Relaxed structures: Sr2OTe

In Sr2OTe, every O atom was replaced by S or Se. Each began in the structure of Sr2OTe, and the atoms and the lattice relaxed within its symmetry.

Sr2OTe (P4/nmm), relaxed in r2SCAN (VASP):
{"group": "P4/nmm", "origin": 2, "cell": {"a": 4.79, "c": 9.545}, "sites": [["O", "2c", 0.25, 0.25, 0.9178], ["Sr", "2a", 0.25, 0.75, 0], ["Sr", "2c", 0.25, 0.25, 0.6697], ["Te", "2c", 0.25, 0.25, 0.3083]]}

Sr2OTe (P4/nmm), relaxed in OFR2 (VASP):
{"group": "P4/nmm", "origin": 2, "cell": {"a": 4.745, "c": 9.421}, "sites": [["O", "2c", 0.25, 0.25, 0.9171], ["Sr", "2a", 0.25, 0.75, 0], ["Sr", "2c", 0.25, 0.25, 0.6678], ["Te", "2c", 0.25, 0.25, 0.3071]]}

Sr2STe (P4/nmm), unstable to distortion according to a learned potential, relaxed in r2SCAN (VASP):
{"group": "P4/nmm", "origin": 2, "cell": {"a": 5.291, "c": 10.521}, "sites": [["S", "2c", 0.25, 0.25, 0.9023], ["Sr", "2a", 0.25, 0.75, 0], ["Sr", "2c", 0.25, 0.25, 0.6335], ["Te", "2c", 0.25, 0.25, 0.3223]]}

Sr2STe (P4/nmm), unstable to distortion according to a learned potential, relaxed in PBEsol (VASP):
{"group": "P4/nmm", "origin": 2, "cell": {"a": 5.229, "c": 10.341}, "sites": [["S", "2c", 0.25, 0.25, 0.9007], ["Sr", "2a", 0.25, 0.75, 0], ["Sr", "2c", 0.25, 0.25, 0.6316], ["Te", "2c", 0.25, 0.25, 0.3181]]}

Sr2STe (P4/nmm), unstable to distortion according to a learned potential, relaxed in HSE06 (VASP):
{"group": "P4/nmm", "origin": 2, "cell": {"a": 5.286, "c": 10.513}, "sites": [["S", "2c", 0.25, 0.25, 0.9025], ["Sr", "2a", 0.25, 0.75, 0], ["Sr", "2c", 0.25, 0.25, 0.6335], ["Te", "2c", 0.25, 0.25, 0.3232]]}

Sr2SeTe (P4/nmm), unstable to distortion according to a learned potential, relaxed in r2SCAN (VASP):
{"group": "P4/nmm", "origin": 2, "cell": {"a": 5.413, "c": 10.905}, "sites": [["Se", "2c", 0.25, 0.25, 0.8957], ["Sr", "2a", 0.25, 0.75, 0], ["Sr", "2c", 0.25, 0.25, 0.625], ["Te", "2c", 0.25, 0.25, 0.3283]]}

Sr2SeTe (P4/nmm), unstable to distortion according to a learned potential, relaxed in PBEsol (VASP):
{"group": "P4/nmm", "origin": 2, "cell": {"a": 5.349, "c": 10.724}, "sites": [["Se", "2c", 0.25, 0.25, 0.8936], ["Sr", "2a", 0.25, 0.75, 0], ["Sr", "2c", 0.25, 0.25, 0.6227], ["Te", "2c", 0.25, 0.25, 0.3239]]}

Sr2SeTe (P4/nmm), unstable to distortion according to a learned potential, relaxed in LDA (GPAW):
{"group": "P4/nmm", "origin": 2, "cell": {"a": 5.272, "c": 10.609}, "sites": [["Se", "2c", 0.25, 0.25, 0.8918], ["Sr", "2a", 0.25, 0.75, 0], ["Sr", "2c", 0.25, 0.25, 0.6218], ["Te", "2c", 0.25, 0.25, 0.3226]]}

Sr2SeTe (P4/nmm), unstable to distortion according to a learned potential, relaxed in HSE06 (VASP):
{"group": "P4/nmm", "origin": 2, "cell": {"a": 5.407, "c": 10.909}, "sites": [["Se", "2c", 0.25, 0.25, 0.8957], ["Sr", "2a", 0.25, 0.75, 0], ["Sr", "2c", 0.25, 0.25, 0.6247], ["Te", "2c", 0.25, 0.25, 0.3294]]}
